Relaxed surfaces of AgNiPd2 (P4/mmm)

Miller indices refer to the conventional cell with roughly a = 3.9 Å, c = 3.8 Å. A slab's termination, or an adsorbate's site, needn't be the most stable one. Unless it was free, the lattice is the bulk crystal's, which may come from another functional.

A (111) slab (20 Ag, 20 Ni and 40 Pd atoms, net moment 29.9 μB), relaxed in r2SCAN:
80
Lattice="9.5788 0 0 0.2184 10.9051 0 0 0 23.3564" pbc="T T F"
Ag 1.649 2.675 7.053
Ag 6.493 5.401 7.053
Ag 1.758 8.127 7.053
Ag 6.602 10.854 7.053
Pd 4.044 1.338 7.245
Pd 6.41 2.662 7.241
Pd 8.888 4.064 7.245
Pd 1.675 5.388 7.241
Pd 4.154 6.79 7.245
Pd 6.519 8.115 7.241
Pd 8.998 9.517 7.245
Pd 1.784 10.841 7.241
Ni 8.804 1.321 7.346
Ni 4.069 4.048 7.346
Ni 8.913 6.774 7.346
Ni 4.178 9.5 7.346
Pd 7.846 0.12 9.441
Pd 0.734 1.503 9.427
Ni 5.515 1.482 9.381
Pd 3.111 2.847 9.441
Ni 0.78 4.208 9.381
Pd 5.578 4.229 9.427
Pd 7.955 5.573 9.441
Ni 5.624 6.935 9.381
Pd 0.843 6.956 9.427
Pd 3.22 8.299 9.441
Ni 0.889 9.661 9.381
Pd 5.687 9.682 9.427
Ag 3.088 0.127 9.464
Ag 7.932 2.853 9.464
Ag 3.197 5.58 9.464
Ag 8.041 8.306 9.464
Pd 4.644 0.195 11.678
Ag 9.434 0.195 11.678
Ni 2.277 1.558 11.678
Pd 7.066 1.558 11.678
Ag 4.699 2.921 11.678
Pd 9.488 2.921 11.678
Pd 2.331 4.284 11.678
Ni 7.121 4.284 11.678
Pd 4.753 5.647 11.678
Ag 9.543 5.647 11.678
Ni 2.386 7.01 11.678
Pd 7.175 7.01 11.678
Ag 4.808 8.374 11.678
Pd 9.597 8.374 11.678
Pd 2.441 9.737 11.678
Ni 7.23 9.737 11.678
Pd 1.443 0.269 13.916
Ag 6.2 0.262 13.892
Pd 3.82 1.613 13.93
Ag 1.466 2.989 13.892
Pd 6.286 2.995 13.916
Pd 8.664 4.339 13.93
Pd 1.552 5.722 13.916
Ag 6.31 5.715 13.892
Pd 3.929 7.065 13.93
Ag 1.575 8.441 13.892
Pd 6.396 8.448 13.916
Pd 8.773 9.791 13.93
Ni 8.617 1.634 13.975
Ni 3.883 4.36 13.975
Ni 8.727 7.086 13.975
Ni 3.992 9.812 13.975
Ni 5.329 1.794 16.01
Ni 0.594 4.521 16.01
Ni 5.438 7.247 16.01
Ni 0.703 9.973 16.01
Pd 7.722 0.454 16.115
Pd 0.509 1.778 16.111
Pd 2.988 3.18 16.115
Pd 5.353 4.504 16.111
Pd 7.832 5.906 16.115
Pd 0.618 7.23 16.111
Pd 3.097 8.632 16.115
Pd 5.462 9.957 16.111
Ag 2.904 0.441 16.304
Ag 7.748 3.167 16.304
Ag 3.014 5.893 16.304
Ag 7.858 8.62 16.304

A (100) slab (12 Ag, 12 Ni and 24 Pd atoms, net moment 17.4 μB), relaxed in r2SCAN with the first 16 atoms held:
48
Lattice="5.4458 0 0 0.3841 10.9005 0 0 0 24.2501" pbc="T T F"
Ag 0 0 11.14
Pd 2.723 0 11.14
Pd 0.096 2.725 11.14
Ag 2.819 2.725 11.14
Ag 0.192 5.45 11.14
Pd 2.915 5.45 11.14
Pd 0.288 8.175 11.14
Ag 3.011 8.175 11.14
Ni 1.409 1.363 13.11
Pd 4.132 1.363 13.11
Pd 1.506 4.088 13.11
Ni 4.228 4.088 13.11
Ni 1.602 6.813 13.11
Pd 4.324 6.813 13.11
Pd 1.698 9.538 13.11
Ni 4.42 9.538 13.11
Ag 0 0 7.113
Ag 2.819 2.725 7.113
Ag 0.192 5.45 7.113
Ag 3.011 8.175 7.113
Pd 2.723 0 7.324
Pd 0.096 2.725 7.324
Pd 2.915 5.45 7.324
Pd 0.288 8.175 7.324
Ni 1.409 1.363 9.152
Pd 4.132 1.363 9.166
Pd 1.506 4.088 9.166
Ni 4.228 4.088 9.152
Ni 1.602 6.813 9.152
Pd 4.324 6.813 9.166
Pd 1.698 9.538 9.166
Ni 4.42 9.538 9.152
Ag 0 0 15.083
Pd 2.723 0 15.108
Pd 0.096 2.725 15.108
Ag 2.819 2.725 15.083
Ag 0.192 5.45 15.083
Pd 2.915 5.45 15.108
Pd 0.288 8.175 15.108
Ag 3.011 8.175 15.083
Ni 1.409 1.363 16.908
Ni 4.228 4.088 16.908
Ni 1.602 6.813 16.908
Ni 4.42 9.538 16.908
Pd 4.132 1.363 17.095
Pd 1.506 4.088 17.095
Pd 4.324 6.813 17.095
Pd 1.698 9.538 17.095

A (001) slab (12 Ag, 12 Ni and 24 Pd atoms, net moment 16.6 μB), relaxed in r2SCAN with the first 16 atoms held:
48
Lattice="3.94 0 0 0 15.6833 0 0 0 23.8627" pbc="T T F"
Pd 1.97 0.003 10.985
Pd 0 1.963 10.985
Pd 1.97 3.924 10.985
Pd 0 5.884 10.985
Pd 1.97 7.844 10.985
Pd 0 9.805 10.985
Pd 1.97 11.765 10.985
Pd 0 13.726 10.985
Ag 0 0.005 12.878
Ni 1.97 1.966 12.878
Ag 0 3.926 12.878
Ni 1.97 5.887 12.878
Ag 0 7.847 12.878
Ni 1.97 9.807 12.878
Ag 0 11.768 12.878
Ni 1.97 13.728 12.878
Pd 0 1.915 7.23
Pd 1.97 3.846 7.229
Pd 0 5.836 7.23
Pd 1.97 7.767 7.229
Pd 0 9.757 7.23
Pd 1.97 11.687 7.229
Pd 0 13.677 7.23
Pd 1.97 15.608 7.229
Ni 1.97 1.96 9.035
Ni 1.97 5.881 9.035
Ni 1.97 9.802 9.035
Ni 1.97 13.723 9.035
Ag 0 3.905 9.093
Ag 0 7.826 9.093
Ag 0 11.747 9.093
Ag 0 15.667 9.093
Pd 0 1.947 14.772
Pd 1.97 3.89 14.788
Pd 0 5.868 14.772
Pd 1.97 7.811 14.788
Pd 0 9.788 14.772
Pd 1.97 11.732 14.788
Pd 0 13.709 14.772
Pd 1.97 15.653 14.788
Ni 1.97 1.96 16.403
Ni 1.97 5.881 16.403
Ni 1.97 9.801 16.403
Ni 1.97 13.722 16.403
Ag 0 3.907 16.765
Ag 0 7.828 16.765
Ag 0 11.748 16.765
Ag 0 15.669 16.765

A (101) slab (8 Ag, 8 Ni and 16 Pd atoms, net moment 11.7 μB), relaxed in r2SCAN:
32
Lattice="5.4458 0 0 0 7.8801 0 0 0 25.3005" pbc="T T F"
Pd 3.824 5.91 7.532
Ni 1.038 5.91 7.551
Ag 2.577 0.269 8.347
Ag 2.577 3.671 8.347
Pd 5.293 0.02 8.683
Pd 5.293 3.92 8.683
Ni 4.133 1.97 9.924
Pd 1.639 5.91 9.89
Pd 1.304 1.97 10.007
Ni 4.245 5.91 9.976
Pd 2.964 0.053 11.172
Pd 2.964 3.888 11.172
Ag 0.247 4.034 11.381
Ag 0.247 7.786 11.381
Ni 1.6 1.97 12.607
Pd 4.419 1.97 12.628
Ni 1.603 5.91 12.693
Pd 4.23 5.91 12.672
Ag 2.956 0.094 13.92
Ag 2.956 3.846 13.92
Pd 0.239 3.993 14.129
Pd 0.239 7.828 14.129
Ni 4.404 1.97 15.325
Pd 1.899 5.91 15.293
Pd 1.564 1.97 15.41
Ni 4.516 5.91 15.376
Pd 3.356 3.96 16.618
Pd 3.356 7.86 16.618
Ag 0.626 4.209 16.954
Ag 0.626 7.611 16.954
Ni 2.165 1.97 17.749
Pd 4.825 1.97 17.769
